Relaxed structures from a DFT study of Mn at the coincidence interface of Cu(111) with Ta-terminated WC-type TaN(0001)

They can include metastable forms and reference structures, such as a clean host or a free molecule. Learned potentials proposed many of the starting structures, and made any amorphous part.

A slab (Cu83MnN27Ta36, net moment 4.4 μB), relaxed in r2SCAN with the first 30 atoms held:
147
Lattice="7.5849 4.3791 0 -7.5849 4.3791 0 0 0 36.35" pbc="T T F"
N 2.486 1.462 13.709
N -0.051 2.927 13.709
N 5.006 2.927 13.709
N -2.579 4.377 13.709
N 2.478 4.377 13.709
N 7.534 4.377 13.709
N -0.042 5.842 13.709
N 5.014 5.842 13.709
N 2.478 7.306 13.709
Ta -0.865 1.463 15.178
Ta -3.431 2.9 15.178
Ta 1.625 2.899 15.178
Ta -5.961 4.404 15.178
Ta -0.904 4.404 15.178
Ta 4.153 4.404 15.178
Ta -3.393 5.842 15.178
Ta 1.663 5.842 15.178
Ta -0.903 7.279 15.178
Cu -1.906 1.466 17.493
Cu 0.795 1.462 17.453
Cu -5.442 3.501 17.493
Cu -0.385 3.501 17.493
Cu 4.671 3.501 17.493
Cu -2.908 3.8 17.493
Cu 2.148 3.8 17.493
Cu -4.435 5.845 17.493
Cu -1.733 5.841 17.453
Cu 0.622 5.845 17.493
Cu 3.323 5.841 17.453
Cu -0.38 8.179 17.493
Ta -0.891 1.462 6.5
Ta -3.419 2.922 6.5
Ta 1.638 2.922 6.5
Ta -5.947 4.382 6.5
Ta -0.89 4.382 6.5
Ta 4.166 4.382 6.5
Ta -3.419 5.841 6.5
Ta 1.638 5.841 6.5
Ta -0.89 7.301 6.5
N 2.481 1.462 7.971
N -0.048 2.922 7.971
N 5.009 2.922 7.971
N -2.576 4.382 7.971
N 2.48 4.382 7.971
N 7.537 4.382 7.971
N -0.048 5.842 7.971
N 5.009 5.842 7.971
N 2.48 7.301 7.971
Ta -0.891 1.462 9.386
Ta -3.419 2.922 9.386
Ta 1.638 2.922 9.386
Ta -5.947 4.382 9.386
Ta -0.89 4.382 9.386
Ta 4.166 4.382 9.386
Ta -3.419 5.841 9.386
Ta 1.638 5.841 9.386
Ta -0.89 7.301 9.386
N 2.481 1.462 10.837
N -0.048 2.922 10.837
N 5.009 2.922 10.837
N -2.576 4.382 10.837
N 2.48 4.381 10.837
N 7.537 4.381 10.837
N -0.047 5.842 10.837
N 5.009 5.841 10.837
N 2.48 7.301 10.837
Ta -0.891 1.462 12.284
Ta -3.418 2.922 12.284
Ta 1.638 2.922 12.284
Ta -5.947 4.381 12.284
Ta -0.89 4.381 12.284
Ta 4.166 4.381 12.284
Ta -3.419 5.841 12.284
Ta 1.638 5.841 12.284
Ta -0.89 7.301 12.284
Cu -0.481 0.771 19.571
Cu -4.22 2.917 19.571
Cu -1.732 2.924 19.563
Cu 0.837 2.917 19.571
Cu 3.325 2.922 19.563
Cu -5.549 5.082 19.571
Cu -0.492 5.082 19.572
Cu 4.565 5.082 19.572
Cu -3.009 5.15 19.57
Cu 2.047 5.15 19.571
Cu -1.692 7.296 19.571
Cu 0.798 7.303 19.563
Cu -2.991 2.187 21.637
Cu -0.466 2.202 21.635
Cu 2.066 2.187 21.636
Cu -6.796 4.382 21.637
Cu -4.26 4.384 21.63
Cu -1.739 4.382 21.637
Cu 0.797 4.384 21.634
Cu 3.317 4.378 21.635
Cu 5.853 4.384 21.634
Cu -2.991 6.58 21.636
Cu -0.459 6.568 21.635
Cu 2.066 6.58 21.636
Cu -1.731 1.466 23.703
Cu 0.793 1.468 23.694
Cu -5.522 3.656 23.7
Cu -2.996 3.654 23.699
Cu -0.468 3.658 23.704
Cu 2.061 3.651 23.704
Cu 4.592 3.653 23.705
Cu -4.256 5.843 23.698
Cu -1.724 5.847 23.694
Cu 0.803 5.845 23.703
Cu 3.327 5.837 23.694
Cu -0.464 8.035 23.704
Cu -0.47 0.74 25.767
Cu -4.258 2.913 25.757
Cu -1.735 2.928 25.773
Cu 0.793 2.927 25.768
Cu 3.328 2.918 25.774
Cu -5.532 5.121 25.757
Cu -2.982 5.121 25.757
Cu -0.46 5.119 25.768
Cu 2.065 5.108 25.767
Cu 4.59 5.109 25.767
Cu -1.723 7.306 25.768
Cu 0.805 7.307 25.774
Cu -2.975 2.177 27.838
Cu -0.459 2.196 27.834
Cu 2.057 2.22 27.838
Cu -6.807 4.384 27.838
Cu -1.699 4.385 27.838
Cu 0.803 4.387 27.829
Cu 3.331 4.389 27.834
Cu 5.86 4.388 27.829
Cu -2.978 6.6 27.839
Cu -0.463 6.576 27.834
Cu 2.052 6.556 27.839
Mn -4.254 4.387 27.881
Cu -1.714 1.462 29.881
Cu 0.811 1.463 29.878
Cu -5.533 3.648 29.94
Cu -2.975 3.648 29.94
Cu -0.451 3.65 29.881
Cu 2.068 3.669 29.881
Cu 4.595 3.67 29.881
Cu -1.733 5.842 29.879
Cu 0.791 5.841 29.882
Cu -4.254 5.864 29.941
Cu 3.331 5.855 29.878
Cu -0.473 8.029 29.882

A slab (Cu83MnN27Ta36, net moment 4.5 μB), relaxed in r2SCAN with the first 30 atoms held:
147
Lattice="7.5849 4.3791 0 -7.5849 4.3791 0 0 0 36.35" pbc="T T F"
N 2.486 1.462 13.709
N -0.051 2.927 13.709
N 5.006 2.927 13.709
N -2.579 4.377 13.709
N 2.478 4.377 13.709
N 7.534 4.377 13.709
N -0.042 5.842 13.709
N 5.014 5.842 13.709
N 2.478 7.306 13.709
Ta -0.865 1.463 15.178
Ta -3.431 2.9 15.178
Ta 1.625 2.899 15.178
Ta -5.961 4.404 15.178
Ta -0.904 4.404 15.178
Ta 4.153 4.404 15.178
Ta -3.393 5.842 15.178
Ta 1.663 5.842 15.178
Ta -0.903 7.279 15.178
Cu -1.906 1.466 17.493
Cu 0.795 1.462 17.453
Cu -5.442 3.501 17.493
Cu -0.385 3.501 17.493
Cu 4.671 3.501 17.493
Cu -2.908 3.8 17.493
Cu 2.148 3.8 17.493
Cu -4.435 5.845 17.493
Cu -1.733 5.841 17.453
Cu 0.622 5.845 17.493
Cu 3.323 5.841 17.453
Cu -0.38 8.179 17.493
Ta -0.89 1.462 6.5
Ta -3.419 2.922 6.5
Ta 1.638 2.922 6.5
Ta -5.947 4.382 6.5
Ta -0.89 4.382 6.5
Ta 4.166 4.382 6.5
Ta -3.419 5.841 6.5
Ta 1.638 5.841 6.5
Ta -0.89 7.301 6.5
N 2.481 1.462 7.971
N -0.048 2.922 7.971
N 5.009 2.922 7.971
N -2.576 4.382 7.971
N 2.48 4.382 7.971
N 7.537 4.382 7.971
N -0.048 5.842 7.971
N 5.009 5.842 7.971
N 2.48 7.301 7.971
Ta -0.891 1.462 9.386
Ta -3.419 2.922 9.386
Ta 1.638 2.922 9.386
Ta -5.947 4.382 9.386
Ta -0.89 4.382 9.386
Ta 4.166 4.382 9.386
Ta -3.419 5.841 9.386
Ta 1.638 5.841 9.386
Ta -0.89 7.301 9.386
N 2.481 1.462 10.837
N -0.048 2.922 10.837
N 5.009 2.922 10.837
N -2.576 4.382 10.837
N 2.48 4.381 10.837
N 7.537 4.382 10.837
N -0.047 5.842 10.837
N 5.009 5.841 10.837
N 2.48 7.301 10.837
Ta -0.891 1.462 12.284
Ta -3.419 2.922 12.284
Ta 1.638 2.922 12.284
Ta -5.947 4.381 12.284
Ta -0.89 4.381 12.284
Ta 4.166 4.381 12.284
Ta -3.419 5.841 12.284
Ta 1.638 5.841 12.284
Ta -0.89 7.301 12.284
Cu -0.482 0.771 19.571
Cu -4.22 2.917 19.571
Cu -1.731 2.923 19.564
Cu 0.837 2.917 19.571
Cu 3.325 2.923 19.564
Cu -5.548 5.082 19.572
Cu -0.491 5.081 19.572
Cu 4.564 5.081 19.572
Cu -3.009 5.15 19.571
Cu 2.047 5.15 19.571
Cu -1.691 7.296 19.571
Cu 0.798 7.303 19.564
Cu -2.991 2.187 21.636
Cu -0.463 2.201 21.636
Cu 2.067 2.188 21.638
Cu -6.796 4.382 21.637
Cu -4.259 4.385 21.632
Cu -1.738 4.38 21.637
Cu 0.798 4.383 21.634
Cu 3.317 4.381 21.638
Cu 5.853 4.383 21.632
Cu -2.991 6.58 21.636
Cu -0.461 6.566 21.636
Cu 2.066 6.58 21.636
Cu -1.728 1.463 23.698
Cu 0.8 1.465 23.701
Cu -5.522 3.656 23.7
Cu -2.995 3.653 23.699
Cu -0.464 3.655 23.703
Cu 2.062 3.653 23.707
Cu 4.59 3.655 23.703
Cu -4.256 5.844 23.702
Cu -1.729 5.843 23.698
Cu 0.801 5.842 23.702
Cu 3.326 5.842 23.701
Cu -0.467 8.032 23.699
Cu -0.463 0.735 25.762
Cu -4.257 2.922 25.763
Cu -1.727 2.924 25.762
Cu 0.801 2.925 25.773
Cu 3.327 2.924 25.772
Cu -5.521 5.114 25.766
Cu -2.994 5.115 25.762
Cu -0.464 5.114 25.766
Cu 2.064 5.113 25.773
Cu 4.592 5.114 25.766
Cu -1.73 7.304 25.763
Cu 0.8 7.302 25.762
Cu -2.983 2.198 27.82
Cu -0.456 2.198 27.825
Cu 2.068 2.201 27.844
Cu -6.78 4.38 27.819
Cu -4.255 4.381 27.819
Cu -1.728 4.39 27.819
Cu 0.808 4.384 27.843
Cu 3.329 4.384 27.843
Cu 5.865 4.39 27.819
Cu -2.992 6.577 27.825
Cu -0.466 6.576 27.82
Cu 2.068 6.571 27.825
Cu 0.785 1.437 29.87
Cu -1.726 1.465 29.87
Cu -5.517 3.657 29.87
Cu -2.989 3.656 29.867
Cu -0.495 3.654 29.869
Cu 4.631 3.654 29.868
Cu -4.234 5.816 29.869
Cu -1.723 5.844 29.871
Cu 0.788 5.876 29.87
Cu 3.348 5.876 29.87
Cu -0.461 8.035 29.867
Mn 2.067 3.656 30.11

A slab (Cu84MnN27Ta36, net moment 3.4 μB), relaxed in r2SCAN with the first 30 atoms held:
148
Lattice="7.5849 4.3791 0 -7.5849 4.3791 0 0 0 36.35" pbc="T T F"
N 2.486 1.462 13.709
N -0.051 2.927 13.709
N 5.006 2.927 13.709
N -2.579 4.377 13.709
N 2.478 4.377 13.709
N 7.534 4.377 13.709
N -0.042 5.842 13.709
N 5.014 5.842 13.709
N 2.478 7.306 13.709
Ta -0.865 1.463 15.178
Ta -3.431 2.9 15.178
Ta 1.625 2.899 15.178
Ta -5.961 4.404 15.178
Ta -0.904 4.404 15.178
Ta 4.153 4.404 15.178
Ta -3.393 5.842 15.178
Ta 1.663 5.842 15.178
Ta -0.903 7.279 15.178
Cu -1.906 1.466 17.493
Cu 0.795 1.462 17.453
Cu -5.442 3.501 17.493
Cu -0.385 3.501 17.493
Cu 4.671 3.501 17.493
Cu -2.908 3.8 17.493
Cu 2.148 3.8 17.493
Cu -4.435 5.845 17.493
Cu -1.733 5.841 17.453
Cu 0.622 5.845 17.493
Cu 3.323 5.841 17.453
Cu -0.38 8.179 17.493
Mn -4.262 4.38 4.331
Ta -0.894 1.457 6.498
Ta -3.406 2.9 6.507
Ta 1.634 2.928 6.485
Ta -5.973 4.382 6.507
Ta -0.883 4.382 6.485
Ta 4.173 4.382 6.498
Ta 1.634 5.835 6.485
Ta -3.406 5.864 6.507
Ta -0.894 7.307 6.498
N 2.477 1.469 7.964
N -0.047 2.924 7.961
N 5.015 2.933 7.972
N -2.569 4.382 7.964
N 2.478 4.382 7.961
N 7.524 4.382 7.972
N -0.047 5.84 7.961
N 5.015 5.83 7.972
N 2.477 7.295 7.965
Ta -0.89 1.463 9.389
Ta -3.419 2.923 9.387
Ta 1.638 2.922 9.385
Ta -5.946 4.382 9.387
Ta -0.891 4.382 9.385
Ta 4.165 4.382 9.389
Ta -3.419 5.84 9.387
Ta 1.638 5.841 9.385
Ta -0.89 7.3 9.389
N 2.481 1.462 10.835
N -0.047 2.923 10.836
N 5.009 2.922 10.836
N -2.576 4.382 10.835
N 2.479 4.381 10.836
N 7.537 4.381 10.836
N -0.047 5.841 10.836
N 5.009 5.842 10.836
N 2.48 7.301 10.835
Ta -0.891 1.462 12.284
Ta -3.418 2.922 12.284
Ta 1.638 2.922 12.284
Ta -5.947 4.381 12.284
Ta -0.89 4.381 12.283
Ta 4.166 4.381 12.284
Ta -3.419 5.841 12.284
Ta 1.638 5.841 12.284
Ta -0.89 7.301 12.284
Cu -0.482 0.77 19.571
Cu -4.22 2.916 19.571
Cu -1.732 2.923 19.564
Cu 0.836 2.916 19.571
Cu 3.325 2.923 19.564
Cu -5.549 5.081 19.572
Cu -3.01 5.15 19.571
Cu -0.492 5.081 19.572
Cu 2.046 5.149 19.571
Cu 4.564 5.081 19.571
Cu -1.692 7.295 19.571
Cu 0.796 7.302 19.564
Cu -2.991 2.186 21.637
Cu -0.464 2.2 21.637
Cu 2.065 2.186 21.637
Cu -6.797 4.38 21.638
Cu -4.26 4.383 21.633
Cu -1.74 4.38 21.638
Cu 0.796 4.383 21.633
Cu 3.316 4.38 21.638
Cu 5.853 4.383 21.633
Cu -2.992 6.579 21.637
Cu -0.463 6.565 21.637
Cu 2.064 6.579 21.637
Cu -1.73 1.462 23.701
Cu 0.797 1.462 23.7
Cu -5.524 3.654 23.703
Cu -2.997 3.651 23.702
Cu -0.467 3.654 23.703
Cu 2.06 3.651 23.702
Cu 4.589 3.654 23.703
Cu -4.258 5.841 23.701
Cu -1.731 5.842 23.7
Cu 0.798 5.841 23.701
Cu 3.325 5.841 23.7
Cu -0.469 8.03 23.702
Cu -0.465 0.733 25.767
Cu -4.258 2.923 25.767
Cu -1.73 2.923 25.766
Cu 0.798 2.923 25.767
Cu 3.327 2.923 25.766
Cu -5.522 5.113 25.767
Cu -2.994 5.113 25.767
Cu -0.466 5.113 25.767
Cu 2.063 5.113 25.767
Cu 4.591 5.113 25.767
Cu -1.73 7.302 25.767
Cu 0.799 7.302 25.766
Cu -2.991 2.195 27.826
Cu -0.462 2.195 27.826
Cu 2.066 2.195 27.826
Cu -6.783 4.384 27.826
Cu -4.255 4.385 27.826
Cu -1.726 4.384 27.826
Cu 0.802 4.385 27.826
Cu 3.33 4.384 27.826
Cu 5.858 4.385 27.826
Cu -2.99 6.574 27.826
Cu -0.463 6.574 27.826
Cu 2.066 6.574 27.826
Cu -1.727 1.465 29.867
Cu 0.801 1.464 29.868
Cu -5.519 3.654 29.867
Cu -2.992 3.654 29.867
Cu -0.463 3.654 29.867
Cu 2.065 3.654 29.867
Cu 4.594 3.654 29.867
Cu -4.255 5.844 29.867
Cu -1.727 5.844 29.868
Cu 0.801 5.844 29.867
Cu 3.33 5.844 29.868
Cu -0.463 8.033 29.867

A slab (Cu84MnN27Ta36, net moment 4.9 μB), relaxed in r2SCAN with the first 30 atoms held:
148
Lattice="7.5849 4.3791 0 -7.5849 4.3791 0 0 0 36.35" pbc="T T F"
N 2.486 1.462 13.709
N -0.051 2.927 13.709
N 5.006 2.927 13.709
N -2.579 4.377 13.709
N 2.478 4.377 13.709
N 7.534 4.377 13.709
N -0.042 5.842 13.709
N 5.014 5.842 13.709
N 2.478 7.306 13.709
Ta -0.865 1.463 15.178
Ta -3.431 2.9 15.178
Ta 1.625 2.899 15.178
Ta -5.961 4.404 15.178
Ta -0.904 4.404 15.178
Ta 4.153 4.404 15.178
Ta -3.393 5.842 15.178
Ta 1.663 5.842 15.178
Ta -0.903 7.279 15.178
Cu -1.906 1.466 17.493
Cu 0.795 1.462 17.453
Cu -5.442 3.501 17.493
Cu -0.385 3.501 17.493
Cu 4.671 3.501 17.493
Cu -2.908 3.8 17.493
Cu 2.148 3.8 17.493
Cu -4.435 5.845 17.493
Cu -1.733 5.841 17.453
Cu 0.622 5.845 17.493
Cu 3.323 5.841 17.453
Cu -0.38 8.179 17.493
Ta -0.89 1.462 6.5
Ta -3.419 2.922 6.5
Ta 1.638 2.922 6.5
Ta -5.947 4.382 6.5
Ta -0.89 4.382 6.5
Ta 4.166 4.382 6.5
Ta -3.419 5.841 6.5
Ta 1.638 5.841 6.5
Ta -0.89 7.301 6.5
N 2.481 1.462 7.971
N -0.048 2.922 7.971
N 5.009 2.922 7.971
N -2.576 4.382 7.971
N 2.48 4.382 7.971
N 7.537 4.382 7.971
N -0.048 5.842 7.971
N 5.009 5.842 7.971
N 2.481 7.301 7.971
Ta -0.89 1.462 9.386
Ta -3.419 2.922 9.386
Ta 1.638 2.922 9.386
Ta -5.947 4.382 9.386
Ta -0.89 4.382 9.386
Ta 4.166 4.382 9.386
Ta -3.419 5.841 9.386
Ta 1.638 5.841 9.386
Ta -0.89 7.301 9.386
N 2.481 1.462 10.837
N -0.048 2.922 10.837
N 5.009 2.922 10.837
N -2.576 4.382 10.837
N 2.48 4.381 10.837
N 7.537 4.382 10.837
N -0.047 5.842 10.837
N 5.009 5.841 10.837
N 2.48 7.301 10.837
Ta -0.891 1.462 12.284
Ta -3.418 2.922 12.284
Ta 1.638 2.922 12.284
Ta -5.947 4.381 12.284
Ta -0.89 4.381 12.284
Ta 4.167 4.381 12.284
Ta -3.419 5.841 12.284
Ta 1.638 5.841 12.284
Ta -0.89 7.301 12.284
Cu -0.481 0.772 19.569
Cu -4.221 2.918 19.571
Cu -1.732 2.924 19.564
Cu 0.838 2.918 19.571
Cu 3.327 2.924 19.564
Cu -5.547 5.082 19.572
Cu -0.492 5.08 19.572
Cu 4.564 5.082 19.572
Cu -3.01 5.15 19.571
Cu 2.047 5.151 19.571
Cu -1.692 7.295 19.571
Cu 0.798 7.302 19.564
Cu -2.993 2.189 21.636
Cu -0.463 2.202 21.633
Cu 2.069 2.189 21.636
Cu -6.796 4.381 21.634
Cu -4.259 4.385 21.635
Cu -1.74 4.381 21.64
Cu 0.798 4.384 21.635
Cu 3.317 4.383 21.64
Cu 5.853 4.384 21.629
Cu -2.991 6.579 21.639
Cu -0.462 6.563 21.636
Cu 2.064 6.579 21.639
Cu -1.731 1.466 23.692
Cu 0.801 1.466 23.692
Cu -5.524 3.656 23.701
Cu -2.999 3.655 23.708
Cu -0.466 3.654 23.701
Cu 2.064 3.655 23.707
Cu 4.592 3.656 23.701
Cu -4.254 5.845 23.706
Cu -1.73 5.84 23.706
Cu 0.799 5.839 23.707
Cu 3.324 5.846 23.706
Cu -0.467 8.029 23.693
Cu -0.465 0.735 25.74
Cu -4.266 2.93 25.775
Cu -1.733 2.925 25.761
Cu 0.802 2.925 25.763
Cu 3.335 2.929 25.775
Cu -5.52 5.117 25.763
Cu -2.993 5.114 25.784
Cu -0.466 5.105 25.774
Cu 2.063 5.114 25.784
Cu 4.588 5.118 25.762
Cu -1.728 7.3 25.763
Cu 0.797 7.3 25.762
Cu -2.999 2.203 27.817
Cu -0.461 2.193 27.803
Cu 2.076 2.203 27.817
Cu -6.785 4.389 27.803
Cu -4.264 4.392 27.845
Cu -1.724 4.376 27.845
Cu 0.802 4.376 27.844
Cu 3.342 4.391 27.846
Cu 5.863 4.389 27.801
Cu -2.98 6.583 27.846
Cu -0.461 6.565 27.816
Cu 2.059 6.583 27.846
Cu -1.754 1.485 29.844
Cu 0.831 1.483 29.848
Cu -0.462 8.003 29.842
Cu -0.461 3.632 29.909
Cu -5.54 3.67 29.91
Cu -3.003 3.66 29.88
Cu 2.079 3.66 29.879
Cu 4.618 3.67 29.91
Cu -1.721 5.833 29.881
Cu 0.799 5.834 29.88
Cu -4.245 5.856 29.88
Cu 3.322 5.857 29.881
Mn -0.469 0.73 31.816

A slab (Cu84MnN27Ta36, net moment 4.9 μB), relaxed in r2SCAN with the first 30 atoms held:
148
Lattice="7.5849 4.3791 0 -7.5849 4.3791 0 0 0 36.35" pbc="T T F"
N 2.486 1.462 13.709
N -0.051 2.927 13.709
N 5.006 2.927 13.709
N -2.579 4.377 13.709
N 2.478 4.377 13.709
N 7.534 4.377 13.709
N -0.042 5.842 13.709
N 5.014 5.842 13.709
N 2.478 7.306 13.709
Ta -0.865 1.463 15.178
Ta -3.431 2.9 15.178
Ta 1.625 2.899 15.178
Ta -5.961 4.404 15.178
Ta -0.904 4.404 15.178
Ta 4.153 4.404 15.178
Ta -3.393 5.842 15.178
Ta 1.663 5.842 15.178
Ta -0.903 7.279 15.178
Cu -1.906 1.466 17.493
Cu 0.795 1.462 17.453
Cu -5.442 3.501 17.493
Cu -0.385 3.501 17.493
Cu 4.671 3.501 17.493
Cu -2.908 3.8 17.493
Cu 2.148 3.8 17.493
Cu -4.435 5.845 17.493
Cu -1.733 5.841 17.453
Cu 0.622 5.845 17.493
Cu 3.323 5.841 17.453
Cu -0.38 8.179 17.493
Ta -0.89 1.462 6.5
Ta -3.419 2.922 6.5
Ta 1.638 2.922 6.5
Ta -5.947 4.382 6.5
Ta -0.89 4.382 6.5
Ta 4.166 4.382 6.5
Ta -3.419 5.841 6.5
Ta 1.638 5.841 6.5
Ta -0.89 7.301 6.5
N 2.481 1.462 7.971
N -0.048 2.922 7.971
N 5.009 2.922 7.971
N -2.576 4.382 7.971
N 2.48 4.382 7.971
N 7.537 4.382 7.971
N -0.048 5.842 7.971
N 5.009 5.842 7.971
N 2.481 7.301 7.971
Ta -0.89 1.462 9.386
Ta -3.419 2.922 9.386
Ta 1.638 2.922 9.386
Ta -5.947 4.382 9.386
Ta -0.89 4.382 9.386
Ta 4.166 4.382 9.386
Ta -3.419 5.841 9.386
Ta 1.638 5.841 9.386
Ta -0.89 7.301 9.386
N 2.481 1.462 10.837
N -0.048 2.922 10.837
N 5.009 2.922 10.837
N -2.576 4.382 10.837
N 2.48 4.381 10.837
N 7.537 4.381 10.837
N -0.047 5.841 10.837
N 5.009 5.841 10.837
N 2.481 7.301 10.837
Ta -0.891 1.462 12.284
Ta -3.418 2.922 12.284
Ta 1.638 2.922 12.284
Ta -5.947 4.381 12.284
Ta -0.89 4.381 12.284
Ta 4.167 4.381 12.284
Ta -3.419 5.841 12.284
Ta 1.637 5.841 12.284
Ta -0.89 7.301 12.284
Cu -0.482 0.771 19.571
Cu -4.219 2.916 19.571
Cu -1.731 2.924 19.563
Cu 0.837 2.918 19.571
Cu 3.326 2.923 19.563
Cu -5.549 5.082 19.572
Cu -0.491 5.082 19.572
Cu 2.046 5.149 19.571
Cu 4.566 5.08 19.572
Cu -3.009 5.151 19.571
Cu -1.691 7.297 19.572
Cu 0.797 7.303 19.564
Cu -2.99 2.185 21.636
Cu -0.465 2.202 21.636
Cu 2.065 2.188 21.636
Cu -6.798 4.382 21.637
Cu -4.26 4.384 21.629
Cu -1.738 4.382 21.637
Cu 0.797 4.384 21.637
Cu 3.317 4.379 21.637
Cu 5.853 4.384 21.637
Cu -2.99 6.581 21.635
Cu -0.46 6.567 21.637
Cu 2.065 6.578 21.636
Cu -1.73 1.464 23.706
Cu 0.794 1.467 23.698
Cu -5.524 3.655 23.695
Cu -2.995 3.652 23.695
Cu -0.467 3.656 23.707
Cu 2.061 3.652 23.707
Cu 4.591 3.653 23.707
Cu -4.257 5.844 23.694
Cu -1.726 5.846 23.697
Cu 0.801 5.844 23.706
Cu 3.327 5.838 23.698
Cu -0.466 8.033 23.707
Cu -5.526 5.117 25.75
Cu -2.989 5.117 25.749
Cu -0.468 0.738 25.773
Cu -4.258 2.92 25.75
Cu -1.732 2.925 25.77
Cu 0.794 2.925 25.774
Cu 3.327 2.922 25.77
Cu -0.463 5.118 25.774
Cu 2.065 5.11 25.773
Cu 4.589 5.11 25.773
Cu -1.725 7.304 25.774
Cu 0.801 7.305 25.771
Cu -2.994 2.194 27.823
Cu -0.462 2.198 27.844
Cu 2.062 2.195 27.823
Cu -6.781 4.393 27.822
Cu -4.254 4.387 27.785
Cu -1.725 4.392 27.822
Cu 0.803 4.387 27.836
Cu 3.331 4.385 27.844
Cu 5.86 4.387 27.836
Cu -2.984 6.573 27.823
Cu -0.46 6.577 27.844
Cu 2.073 6.573 27.823
Cu -5.546 3.64 29.848
Cu -2.961 3.64 29.848
Cu -4.254 5.88 29.849
Cu -1.719 1.463 29.879
Cu 0.819 1.458 29.907
Cu -0.454 3.653 29.879
Cu 2.066 3.665 29.879
Cu 4.596 3.665 29.879
Cu -1.742 5.837 29.907
Cu 0.796 5.842 29.879
Cu 3.331 5.865 29.907
Cu -0.469 8.033 29.878
Mn -4.25 4.386 31.818

A slab (Cu84MnN27Ta36, net moment 3.3 μB), relaxed in r2SCAN with the first 30 atoms held:
148
Lattice="7.5849 4.3791 0 -7.5849 4.3791 0 0 0 36.35" pbc="T T F"
N 2.486 1.462 13.709
N -0.051 2.927 13.709
N 5.006 2.927 13.709
N -2.579 4.377 13.709
N 2.478 4.377 13.709
N 7.534 4.377 13.709
N -0.042 5.842 13.709
N 5.014 5.842 13.709
N 2.478 7.306 13.709
Ta -0.865 1.463 15.178
Ta -3.431 2.9 15.178
Ta 1.625 2.899 15.178
Ta -5.961 4.404 15.178
Ta -0.904 4.404 15.178
Ta 4.153 4.404 15.178
Ta -3.393 5.842 15.178
Ta 1.663 5.842 15.178
Ta -0.903 7.279 15.178
Cu -1.906 1.466 17.493
Cu 0.795 1.462 17.453
Cu -5.442 3.501 17.493
Cu -0.385 3.501 17.493
Cu 4.671 3.501 17.493
Cu -2.908 3.8 17.493
Cu 2.148 3.8 17.493
Cu -4.435 5.845 17.493
Cu -1.733 5.841 17.453
Cu 0.622 5.845 17.493
Cu 3.323 5.841 17.453
Cu -0.38 8.179 17.493
Mn 7.547 4.383 4.316
Ta -0.899 1.476 6.503
Ta -3.418 2.924 6.499
Ta 1.636 2.92 6.484
Ta -5.93 4.382 6.505
Ta -0.892 4.382 6.499
Ta 4.168 4.382 6.484
Ta -3.418 5.84 6.499
Ta 1.637 5.844 6.484
Ta -0.899 7.288 6.504
N 2.488 1.471 7.971
N -0.044 2.933 7.971
N 4.998 2.92 7.971
N -2.576 4.382 7.97
N 2.481 4.382 7.95
N 7.537 4.382 7.967
N -0.044 5.831 7.971
N 4.998 5.844 7.971
N 2.488 7.293 7.971
Ta -0.89 1.462 9.386
Ta -3.419 2.921 9.39
Ta 1.638 2.923 9.383
Ta -5.947 4.382 9.386
Ta -0.889 4.382 9.39
Ta 4.165 4.382 9.383
Ta -3.419 5.842 9.39
Ta 1.638 5.84 9.383
Ta -0.89 7.301 9.386
N 2.481 1.463 10.837
N -0.047 2.922 10.837
N 5.009 2.923 10.837
N -2.576 4.382 10.84
N 2.481 4.381 10.834
N 7.537 4.381 10.836
N -0.047 5.842 10.837
N 5.009 5.841 10.837
N 2.48 7.301 10.837
Ta -0.891 1.462 12.283
Ta -3.418 2.922 12.285
Ta 1.638 2.922 12.283
Ta -5.947 4.381 12.283
Ta -0.89 4.381 12.284
Ta 4.166 4.381 12.283
Ta -3.419 5.841 12.285
Ta 1.638 5.841 12.283
Ta -0.89 7.301 12.283
Cu -0.482 0.771 19.571
Cu -4.22 2.917 19.571
Cu -1.731 2.923 19.564
Cu 0.837 2.917 19.571
Cu 3.325 2.923 19.564
Cu -5.549 5.081 19.572
Cu -3.01 5.15 19.571
Cu -0.492 5.081 19.572
Cu 2.046 5.15 19.571
Cu 4.565 5.081 19.572
Cu -1.692 7.296 19.571
Cu 0.797 7.302 19.564
Cu -2.991 2.187 21.637
Cu -0.463 2.2 21.637
Cu 2.066 2.187 21.637
Cu -6.796 4.381 21.638
Cu -4.26 4.384 21.633
Cu -1.74 4.381 21.638
Cu 0.797 4.383 21.633
Cu 3.317 4.381 21.638
Cu 5.853 4.383 21.633
Cu -2.992 6.579 21.637
Cu -0.462 6.566 21.637
Cu 2.065 6.579 21.637
Cu -1.729 1.463 23.701
Cu 0.797 1.463 23.7
Cu -5.523 3.655 23.703
Cu -2.996 3.652 23.702
Cu -0.467 3.655 23.703
Cu 2.06 3.652 23.702
Cu 4.59 3.655 23.703
Cu -4.258 5.842 23.701
Cu -1.731 5.843 23.7
Cu 0.799 5.842 23.701
Cu 3.326 5.843 23.7
Cu -0.468 8.031 23.702
Cu -0.465 0.735 25.767
Cu -4.257 2.924 25.767
Cu -1.729 2.924 25.767
Cu 0.799 2.924 25.767
Cu 3.328 2.924 25.767
Cu -5.522 5.114 25.767
Cu -2.993 5.114 25.767
Cu -0.465 5.114 25.767
Cu 2.064 5.114 25.767
Cu 4.592 5.114 25.767
Cu -1.729 7.303 25.767
Cu 0.799 7.303 25.767
Cu -2.99 2.196 27.826
Cu -0.461 2.196 27.827
Cu 2.067 2.196 27.826
Cu -6.782 4.386 27.826
Cu -4.254 4.386 27.826
Cu -1.726 4.386 27.826
Cu 0.803 4.386 27.826
Cu 3.331 4.386 27.826
Cu 5.859 4.386 27.826
Cu -2.989 6.575 27.826
Cu -0.462 6.576 27.826
Cu 2.067 6.575 27.826
Cu -1.726 1.466 29.867
Cu 0.802 1.466 29.868
Cu -5.518 3.656 29.867
Cu -2.991 3.656 29.867
Cu -0.462 3.656 29.867
Cu 2.066 3.656 29.867
Cu 4.595 3.656 29.867
Cu -4.254 5.845 29.867
Cu -1.726 5.845 29.868
Cu 0.802 5.845 29.868
Cu 3.331 5.845 29.868
Cu -0.462 8.035 29.867
